Relaxed crystal structures

LaBi3 (Pm-3m), relaxed in PBEsol:
{"group": "Pm-3m", "cell": {"a": 4.936}, "sites": [["La", "1a", 0, 0, 0], ["Bi", "3c", 0, 0.5, 0.5]]}
